Relaxed structures from a DFT study of the asymmetric 90° grain boundary (-7 -4 5)/(1 -2 1) in θ-CuAl2

They can include metastable forms and reference structures, such as a clean host or a free molecule. Learned potentials proposed many of the starting structures, and made any amorphous part.

A form of the boundary (212 Al and 106 Cu atoms), relaxed in r2SCAN:
318
Lattice="9.7691 0 0.0064 -2.8022 15.0747 -0.0075 -2.6066 -6.1262 31.2499" pbc="T T T"
Al 2.896 8.809 0.177
Cu -1.312 12.256 0.169
Al 7.196 6.916 0.287
Al 2.916 11.923 0.333
Cu 1.621 6.563 0.405
Al 7.219 10.042 0.435
Cu 4.587 0.887 0.742
Al 5.998 12.579 0.787
Al 8.809 0.556 0.902
Al 0.574 10.687 0.859
Cu 4.778 10.348 1.062
Al 0.593 13.725 1.057
Al 2.122 1.222 1.309
Cu 7.694 4.628 1.318
Al 2.136 4.279 1.431
Al 3.648 14.397 1.502
Al 6.478 2.392 1.588
Cu -1.866 14.071 1.645
Al 5.241 4.932 1.877
Cu 1.071 8.404 1.875
Al -0.207 3.067 2.04
Al -0.194 6.17 2.146
Al 5.276 8.065 2.081
Cu 4.011 2.692 2.195
Al -1.397 8.684 2.419
Al 2.931 6.808 2.54
Cu 4.192 12.136 2.564
Al -1.329 11.827 2.722
Cu 7.116 6.473 2.769
Al 2.998 9.863 2.806
Cu 0.339 0.815 3.113
Al 1.726 12.496 3.184
Al 4.53 0.438 3.3
Cu 0.541 10.259 3.347
Al 6.081 10.568 3.274
Al 6.065 13.683 3.364
Cu 3.417 4.537 3.592
Al 7.631 1.114 3.684
Al 7.638 4.231 3.834
Al -0.606 14.275 3.926
Al 2.201 2.272 3.952
Cu 3.614 13.961 4.046
Al 0.936 4.85 4.163
Cu 6.525 8.293 4.268
Al 5.319 2.978 4.388
Al 1.012 7.965 4.379
Al 5.32 6.022 4.492
Cu -0.27 2.662 4.571
Al -1.33 6.736 4.939
Al -1.3 9.712 4.895
Cu 2.82 6.402 4.985
Al 4.145 8.645 4.963
Al 4.327 11.802 5.082
Cu -0.013 12.026 5.057
Cu 5.85 0.736 5.497
Al 1.865 10.401 5.451
Al -2.562 12.51 5.455
Al 0.288 0.362 5.598
Cu 6.105 10.167 5.907
Al 1.893 13.627 5.891
Al 3.286 3.907 5.967
Al 3.395 1.008 6.072
Cu -0.887 4.509 6.057
Al 7.646 2.285 6.224
Al 7.732 -0.801 6.256
Cu 2.175 -1.148 6.608
Al 0.986 6.045 6.638
Al 6.506 4.839 6.716
Al 6.606 7.852 6.721
Cu 2.344 8.167 6.743
Al 0.894 2.817 6.779
Cu 5.222 2.667 6.913
Cu 3.766 10.344 6.938
Al 4.13 6.262 6.996
Cu -1.479 10.866 6.953
Al -0.135 8.585 7.164
Cu -1.387 6.423 7.523
Cu 5.599 12.12 7.52
Al 0.652 11.889 7.585
Al 5.96 0.41 8.044
Cu 2.312 4.49 8.122
Al 1.056 0.411 8.215
Al 4.485 8.38 8.341
Al 3.196 12.586 8.263
Al 3.426 2.117 8.575
Al 6.68 10.106 8.612
Al -1.855 12.664 8.594
Al -1.343 2.13 8.727
Al -0.181 4.69 8.732
Al 1.999 9.813 8.667
Cu 6.145 6.447 8.813
Al 3.539 -0.823 8.862
Al 4.659 4.498 8.859
Al 8.326 -0.811 8.992
Al 2.133 6.811 9.024
Cu -0.476 10.193 9.13
Cu 6.049 2.591 9.241
Cu 1.082 2.651 9.281
Cu 4.344 10.567 9.301
Al -1.652 8.014 9.513
Cu 4.745 0.843 10.312
Cu -0.123 0.887 10.438
Al 7.117 4.474 10.429
Cu 3.258 8.576 10.463
Al 0.74 11.941 10.487
Al 2.327 4.356 10.644
Al 5.76 11.955 10.655
Al 5.978 -1.35 10.778
Al 1.083 -1.259 10.941
Al 4.566 6.384 10.898
Al 5.736 8.968 10.949
Al 2.318 1.314 11.024
Al -0.281 6.225 10.965
Al 0.726 8.89 10.967
Al 7.145 1.298 11.06
Al 4.709 3.204 11.335
Al -0.308 3.278 11.327
Al -1.66 10.797 11.273
Cu 7.031 6.815 11.375
Al 3.068 10.882 11.394
Cu 3.536 -0.835 11.492
Cu 8.383 -0.818 11.539
Cu 2.115 6.751 11.521
Cu 0.989 4.994 12.723
Cu 5.867 5.047 12.662
Cu -0.456 12.564 12.716
Cu 4.411 12.55 12.733
Al -1.561 8.479 12.838
Al 4.771 0.897 12.909
Al -0.107 0.901 12.963
Al 3.365 8.465 12.953
Al 2.248 2.854 13.244
Al 7.121 2.885 13.226
Al 0.795 10.4 13.202
Al 5.684 10.387 13.236
Al 4.786 -2.084 13.335
Al -1.503 5.456 13.307
Al 3.428 5.45 13.333
Al -0.107 -2.111 13.355
Al 0.794 7.359 13.644
Al 5.75 7.368 13.607
Al 2.266 -0.174 13.666
Al 7.118 -0.171 13.674
Cu -1.638 10.821 13.844
Cu -0.217 3.288 13.876
Cu 4.687 3.291 13.853
Cu 3.234 10.829 13.904
Cu -1.398 1.566 15.046
Cu 3.507 1.563 15.035
Cu -2.811 9.086 15.014
Cu 2.046 9.086 15.012
Al 2.424 -2.519 15.248
Al 5.907 5.031 15.229
Al 7.292 -2.512 15.28
Al 1.003 5.02 15.277
Al -0.124 -0.574 15.58
Al 4.762 -0.588 15.606
Al -1.554 6.926 15.569
Al 3.326 6.945 15.576
Al -0.382 9.525 15.644
Al 1.054 1.992 15.673
Al 5.935 2.011 15.68
Al 4.505 9.511 15.669
Al -1.526 3.906 16.02
Al 3.378 3.917 15.973
Al -2.912 11.449 15.97
Al 1.957 11.456 16.001
Cu 2.335 -0.149 16.237
Cu 7.192 -0.149 16.235
Cu 0.873 7.374 16.214
Cu 5.779 7.371 16.204
Cu 1.146 -1.892 17.345
Cu 6.019 -1.884 17.405
Cu -0.306 5.646 17.396
Cu 4.598 5.648 17.373
Al -1.37 1.569 17.643
Al 3.587 1.578 17.605
Al -2.737 9.108 17.575
Al 2.114 9.111 17.583
Al 0.953 3.487 17.916
Al 5.883 3.481 17.942
Al -0.405 11.021 17.914
Al 4.487 11.048 17.894
Al 3.586 -1.463 18.047
Al -1.303 -1.45 18.013
Al -2.74 6.052 18.024
Al 2.133 6.083 18.005
Al 1.016 0.472 18.296
Al -0.391 8.04 18.34
Al 4.488 8.035 18.286
Al 5.941 0.458 18.411
Cu -0.03 -3.614 18.516
Cu 4.837 -3.627 18.534
Cu 3.392 3.943 18.527
Cu -1.487 3.89 18.587
Cu 2.265 2.186 19.729
Cu -4.002 9.755 19.71
Cu 0.844 9.772 19.758
Al 1.313 -1.945 19.856
Cu -2.651 2.122 19.875
Al -0.329 5.733 19.914
Al 4.689 5.659 19.922
Al 6.041 -1.86 19.977
Al -2.764 7.639 20.189
Al 2.062 7.623 20.226
Al -1.355 -0.031 20.301
Al 3.655 0.047 20.283
Al 4.662 2.711 20.285
Al 3.298 10.196 20.309
Al -0.185 2.553 20.351
Al -1.598 10.287 20.471
Al -1.379 -3.019 20.594
Al 2.053 4.581 20.605
Al 3.641 -3.004 20.763
Cu 1.122 0.361 20.786
Al -2.736 4.463 20.821
Cu 4.503 8.05 20.812
Cu -0.365 8.094 20.937
Al 6.033 0.923 21.737
Cu 0.037 -1.63 21.948
Cu -1.669 6.346 22.008
Cu 3.299 6.286 21.968
Cu 4.856 -1.256 22.119
Al 2.247 2.126 22.225
Al -3.945 9.748 22.257
Cu -1.764 2.49 22.436
Al -0.279 4.439 22.39
Al 0.841 9.76 22.388
Al 4.561 4.247 22.517
Al 5.723 6.807 22.523
Al -2.299 -1.169 22.637
Al 2.381 -0.877 22.582
Al 6.235 -3.727 22.655
Al 0.955 6.819 22.674
Al -0.104 0.556 22.909
Al 1.185 -3.649 22.986
Al 3.325 8.526 23.034
Cu 2.069 4.447 23.128
Al -1.58 8.527 23.205
Cu -1.218 -3.183 23.73
Al 3.729 -2.953 23.664
Cu 5.768 2.514 23.726
Al 4.516 0.352 24.086
Cu 5.859 -1.929 24.297
Cu 0.615 -1.407 24.312
Al 0.251 2.675 24.253
Cu -0.841 6.269 24.337
Cu 2.037 0.769 24.506
Al -2.225 1.085 24.528
Al -2.126 4.098 24.533
Al 3.486 6.12 24.471
Al 3.394 2.892 24.612
Cu 2.206 10.085 24.641
Al -3.265 6.652 25.025
Al -3.352 9.738 24.993
Cu 5.267 4.427 25.192
Al 0.986 7.929 25.177
Cu -1.724 -1.23 25.343
Al 1.095 5.029 25.283
Al 2.488 -4.691 25.358
Al 4.093 8.575 25.652
Al 6.943 -3.573 25.794
Al 2.516 -1.465 25.799
Cu -1.469 8.2 25.753
Cu 4.393 -3.09 26.192
Al 0.053 -2.865 26.168
Al 0.236 0.291 26.286
Al 5.711 2.201 26.31
Cu 1.56 2.535 26.264
Al 5.681 -0.776 26.354
Cu 4.651 6.274 26.679
Al -0.939 2.915 26.757
Al 3.369 0.972 26.87
Al -0.938 5.959 26.861
Cu -2.144 0.643 26.981
Al 3.445 4.087 27.086
Cu 0.766 -5.025 27.203
Al 4.987 -5.338 27.323
Al 2.18 6.665 27.297
Al -3.258 4.706 27.416
Al -3.25 7.823 27.565
Cu 0.964 4.4 27.657
Al -1.684 -4.746 27.885
Cu 3.84 -1.322 27.902
Al -0.15 8.499 27.949
Al -1.7 -1.631 27.975
Al 2.654 -3.56 28.066
Cu 4.041 8.122 28.137
Al 1.383 -0.926 28.443
Al 5.709 -2.89 28.527
Cu -2.735 2.464 28.48
Cu 0.189 -3.199 28.686
Al 1.45 2.129 28.709
Al 5.778 0.253 28.83
Al 4.575 2.767 29.103
Cu 0.369 6.245 29.054
Al -0.895 0.872 29.169
Al 4.587 5.87 29.209
Cu 3.309 0.533 29.374
Al -0.861 4.005 29.372
Cu 6.247 -5.134 29.605
Al 0.732 -5.46 29.747
Al -2.097 6.545 29.661
Al 2.244 4.658 29.818
Cu -3.314 4.309 29.931
Al 2.259 7.715 29.941
Al 3.788 -4.789 30.193
Cu -0.397 -1.411 30.187
Al -4.428 8.381 30.347
Al 3.807 -1.75 30.391
Al -1.617 -3.642 30.463
Cu -0.206 8.049 30.507
Al -2.838 -1.105 30.815
Cu 2.76 2.374 30.844
Al 1.465 -2.986 30.916
Al -2.815 2.021 30.962
Cu 5.693 -3.319 31.08
Al 1.485 0.128 31.072

A form of the boundary (224 Al and 112 Cu atoms), relaxed in r2SCAN:
336
Lattice="9.7691 0 0.0089 -2.8022 15.0747 0.0056 -3.5766 1.1412 32.9811" pbc="T T T"
Al 7.742 8.818 0.128
Cu 3.548 12.255 0.106
Al 2.318 6.911 0.29
Al -2.008 11.907 0.283
Cu 6.524 6.568 0.447
Al 2.322 10.027 0.404
Al 1.091 12.573 0.724
Cu 9.488 0.907 0.754
Al 5.418 10.674 0.83
Al 3.924 0.556 0.914
Cu -0.14 10.336 0.999
Al 5.433 13.759 0.99
Al 7.036 1.221 1.378
Cu 2.838 4.632 1.362
Al 7.051 4.292 1.513
Al -1.226 14.412 1.451
Al 1.615 2.395 1.648
Cu 2.983 14.078 1.595
Al 0.37 4.965 1.942
Cu 5.948 8.391 1.896
Al 4.713 3.065 2.091
Al 0.388 8.049 2.056
Cu 8.932 2.73 2.244
Al 4.728 6.148 2.215
Al 3.484 8.698 2.457
Cu -0.724 12.149 2.482
Al 7.814 6.793 2.63
Al 3.497 11.814 2.614
Al -1.947 9.919 2.742
Cu 2.264 6.457 2.805
Cu 5.212 0.795 3.131
Al 6.602 12.48 3.067
Al 1.164 10.585 3.17
Al -0.325 0.469 3.271
Cu 5.357 10.225 3.33
Al 1.186 13.626 3.351
Al 2.765 1.134 3.743
Cu 8.347 4.523 3.73
Al 4.278 14.327 3.797
Al 2.794 4.197 3.898
Al 7.136 2.276 4.029
Cu -1.266 13.987 3.964
Cu 1.692 8.301 4.218
Al 5.873 4.861 4.293
Al 5.874 7.936 4.396
Al 0.424 2.974 4.493
Cu 4.677 2.634 4.612
Al 0.474 6.036 4.572
Al -0.778 8.564 4.764
Cu 4.784 12.08 4.77
Al 3.552 6.699 5.02
Al -0.766 11.737 4.993
Cu 7.754 6.346 5.14
Al 3.545 9.831 5.062
Al 2.336 12.392 5.442
Cu 0.919 0.726 5.481
Al 6.699 10.457 5.463
Al 5.215 0.413 5.669
Cu 1.096 10.162 5.657
Al -3.1 13.562 5.714
Cu 4.111 4.467 6.105
Al 8.26 1.07 6.191
Al -0.039 14.22 6.196
Al 2.79 2.271 6.301
Al 8.322 4.138 6.318
Cu 4.241 13.926 6.331
Cu 7.173 8.187 6.555
Al 1.601 4.792 6.709
Al 1.597 7.833 6.652
Al 6.039 2.869 6.786
Al 6.02 5.972 6.987
Cu 0.363 2.569 7.083
Al 4.733 8.48 7.097
Al 4.882 11.59 7.134
Al -0.79 9.767 7.228
Cu 0.467 11.957 7.231
Al -0.721 6.662 7.297
Cu 3.473 6.325 7.639
Cu 2.087 13.813 7.589
Al 2.447 10.281 7.717
Al -1.913 12.334 7.829
Al -1.92 15.343 7.926
Cu 6.469 0.703 8.021
Cu 6.598 10.117 7.962
Al 3.994 1.061 8.347
Al 4.496 4.194 8.529
Al 5.412 14.182 8.55
Cu -0.171 4.525 8.621
Cu -0.082 13.933 8.801
Al 8.284 2.257 8.911
Cu 3.577 12.107 9.033
Al 7.255 7.853 9.074
Al 2.368 7.868 9.219
Al 7.173 4.806 9.29
Al 1.158 2.584 9.435
Al 2.179 5.039 9.528
Al 4.734 9.584 9.56
Cu 5.923 2.556 9.68
Al -0.074 9.639 9.73
Al 1.153 12.07 9.661
Al 4.854 6.611 9.8
Al 5.954 11.95 9.81
Al -0.197 6.71 9.944
Al 2.782 14.294 9.926
Cu -2.317 13.934 9.951
Cu 3.461 2.699 10.128
Cu 2.409 10.091 10.223
Cu -2.45 10.045 10.276
Al 2.38 0.568 10.635
Cu 7.337 0.809 10.841
Al -0.14 4.295 11.271
Cu 6.015 8.286 11.29
Al 4.823 4.285 11.397
Cu 1.142 8.338 11.378
Al -1.355 11.914 11.39
Al 3.57 11.867 11.524
Al -0.103 1.339 11.576
Al 7.232 6.099 11.677
Al 4.883 1.34 11.759
Al 2.327 6.192 11.855
Al 0.924 13.652 11.879
Al 5.782 13.83 11.851
Al 7.244 3.098 11.999
Al -1.352 8.707 12.02
Al 3.588 8.737 11.965
Al 2.226 3.226 12.169
Al 0.992 10.719 12.253
Al 5.927 10.657 12.282
Cu -1.501 14.258 12.343
Cu -0.119 6.584 12.444
Cu 4.789 6.565 12.382
Cu 3.351 14.252 12.36
Cu -1.319 4.818 13.501
Cu 3.593 4.886 13.592
Cu -2.642 12.476 13.596
Cu 2.258 12.457 13.617
Al 2.523 0.829 13.724
Al 7.407 0.833 13.673
Al 6.026 8.312 13.836
Al 1.158 8.312 13.87
Al -0.043 2.654 13.991
Al 4.84 2.703 14.054
Al -1.386 10.332 14.144
Al 3.512 10.302 14.146
Al 1.107 5.257 14.209
Al 6.042 5.286 14.176
Al -0.238 12.894 14.237
Al 4.674 12.904 14.222
Al -1.383 7.212 14.529
Al 3.525 7.229 14.545
Al -2.805 14.807 14.502
Al 2.078 14.802 14.523
Cu 2.393 3.14 14.692
Cu 7.277 3.12 14.662
Cu 1.065 10.727 14.777
Cu 5.944 10.735 14.781
Cu 1.23 1.432 15.887
Cu 6.136 1.427 15.885
Cu -0.149 8.989 15.91
Cu 4.75 8.995 15.926
Al -1.253 4.857 16.079
Al 3.654 4.878 16.109
Al -2.589 12.467 16.162
Al 2.317 12.452 16.171
Al 1.115 6.827 16.42
Al 6.003 6.823 16.418
Al -1.204 1.869 16.503
Al 3.682 1.851 16.501
Al -0.262 14.383 16.482
Al 4.625 14.365 16.481
Al -2.583 9.411 16.565
Al 2.305 9.407 16.563
Al 1.103 3.782 16.813
Al 6.009 3.767 16.822
Al -0.234 11.355 16.875
Al 4.674 11.376 16.905
Cu -1.33 7.239 17.058
Cu 3.569 7.244 17.073
Cu -2.716 14.807 17.098
Cu 2.191 14.802 17.097
Cu -2.524 5.499 18.202
Cu 2.355 5.507 18.207
Cu -3.857 13.114 18.321
Cu 1.027 13.093 18.291
Al -0.105 9.005 18.438
Al 1.343 1.432 18.461
Al 6.226 1.427 18.482
Al 4.803 9.022 18.454
Al 3.658 3.34 18.747
Al -1.254 3.33 18.762
Al -0.092 5.932 18.837
Al 4.806 5.902 18.84
Al -2.621 10.948 18.808
Al 2.313 10.977 18.775
Al -1.42 13.53 18.93
Al 3.463 13.58 18.992
Al -2.606 7.921 19.148
Al 2.262 7.922 19.114
Al -3.987 15.4 19.311
Al 0.897 15.405 19.26
Cu 1.162 3.777 19.367
Cu 6.063 3.758 19.388
Cu -0.173 11.347 19.392
Cu 4.739 11.416 19.483
Cu 3.539 9.649 20.54
Cu 0.069 1.982 20.624
Cu 4.921 1.976 20.641
Cu -1.368 9.668 20.601
Al 2.428 5.515 20.731
Al -2.507 5.577 20.702
Al 1.195 13.008 20.815
Al -0.168 7.497 21.019
Al 4.772 7.526 20.964
Al -3.823 13.135 20.984
Al -2.361 2.404 21.132
Al 2.496 2.581 21.105
Al 1.093 10.042 21.128
Al -1.463 14.894 21.225
Al -3.811 10.135 21.306
Al 3.523 14.895 21.407
Al -0.15 4.367 21.46
Al 4.775 4.32 21.594
Cu 2.278 7.896 21.606
Al -1.403 11.949 21.587
Cu -2.595 7.947 21.693
Al 3.56 11.939 21.712
Cu -3.917 15.425 22.142
Al 1.041 15.666 22.348
Cu 5.87 6.189 22.708
Cu 1.012 6.143 22.761
Cu -0.041 13.535 22.856
Cu 5.737 2.3 23.033
Al 3.617 9.524 23.04
Al 0.638 1.94 23.058
Al -2.534 4.284 23.173
Al -1.434 9.623 23.183
Al 2.267 4.164 23.322
Al 3.494 6.595 23.254
Cu -2.502 13.678 23.303
Al -1.314 6.65 23.423
Al 1.241 11.195 23.455
Al 2.262 13.65 23.548
Al -3.753 11.428 23.694
Al 1.052 8.366 23.765
Al -3.835 8.381 23.91
Cu -0.157 4.127 23.951
Al -4.863 13.977 24.073
Cu 3.502 2.301 24.183
Al -1.992 2.052 24.434
Cu 3.591 11.709 24.363
Al -1.076 12.04 24.455
Al -0.573 15.173 24.636
Cu -3.178 6.117 25.022
Cu -3.049 15.531 24.963
Al 5.341 0.89 25.057
Al 5.334 3.899 25.155
Al 0.974 5.953 25.266
Cu -0.053 9.909 25.345
Cu 1.333 2.421 25.395
Al 4.141 9.572 25.686
Cu 2.953 4.277 25.753
Al 4.21 6.466 25.756
Al -1.462 4.643 25.85
Al -1.313 7.754 25.887
Cu 3.057 13.665 25.9
Al -2.599 10.262 25.996
Al -2.619 13.365 26.198
Al 1.823 8.401 26.331
Al 1.819 11.442 26.275
Cu -3.753 8.047 26.428
Cu -0.821 2.308 26.653
Al -4.902 12.096 26.666
Al 0.63 13.962 26.682
Al 3.459 2.014 26.787
Al -4.84 15.164 26.792
Cu -0.691 11.767 26.879
Al -3.249 2.672 27.261
Cu 2.324 6.072 27.327
Al -1.794 15.821 27.315
Al 1.085 3.841 27.542
Al -3.279 5.776 27.521
Cu 2.501 15.508 27.503
Cu -4.333 9.888 27.844
Al -0.125 6.402 27.922
Al 4.186 4.497 27.991
Al -0.132 9.534 27.964
Cu -1.364 4.153 28.214
Al 4.198 7.67 28.22
Al 2.946 10.198 28.412
Cu -1.256 13.6 28.372
Al 2.996 13.26 28.49
Al -2.454 8.298 28.588
Al -2.453 11.372 28.69
Cu 1.728 7.933 28.766
Cu 4.687 2.247 29.02
Al -3.716 13.958 28.954
Al 0.626 12.036 29.086
Al -0.858 1.907 29.186
Al 0.655 15.1 29.24
Cu -4.927 11.711 29.254
Al 2.234 2.607 29.632
Cu -1.937 6.009 29.653
Al 3.746 15.765 29.713
Al 2.257 5.648 29.813
Al -3.182 3.754 29.917
Cu -1.792 15.439 29.853
Al 5.367 6.315 30.242
Cu 1.156 9.777 30.179
Al -0.077 4.42 30.369
Al -4.394 9.441 30.354
Cu 4.144 4.085 30.501
Al -0.064 7.536 30.527
Cu -5.512 13.504 30.74
Al -1.307 10.085 30.769
Al 3.033 8.184 30.927
Al -1.293 13.169 30.893
Al 3.05 11.269 31.041
Cu -2.528 7.842 31.088
Al 1.805 13.839 31.336
Cu 0.437 2.155 31.388
Al 4.646 1.821 31.533
Al -3.631 11.942 31.47
Cu 0.582 11.602 31.621
Al -3.616 15.013 31.606
Al -2.013 2.475 31.993
Cu 3.561 5.898 31.985
Al -0.503 15.678 32.07
Al -1.998 5.56 32.154
Cu -6.068 15.326 32.23
Al 2.329 3.661 32.26
Cu -3.104 9.666 32.537
Al 1.098 6.207 32.58
Al 5.429 4.327 32.701
Al 1.102 9.323 32.694
Cu -0.127 3.979 32.877
Al -4.322 7.415 32.856
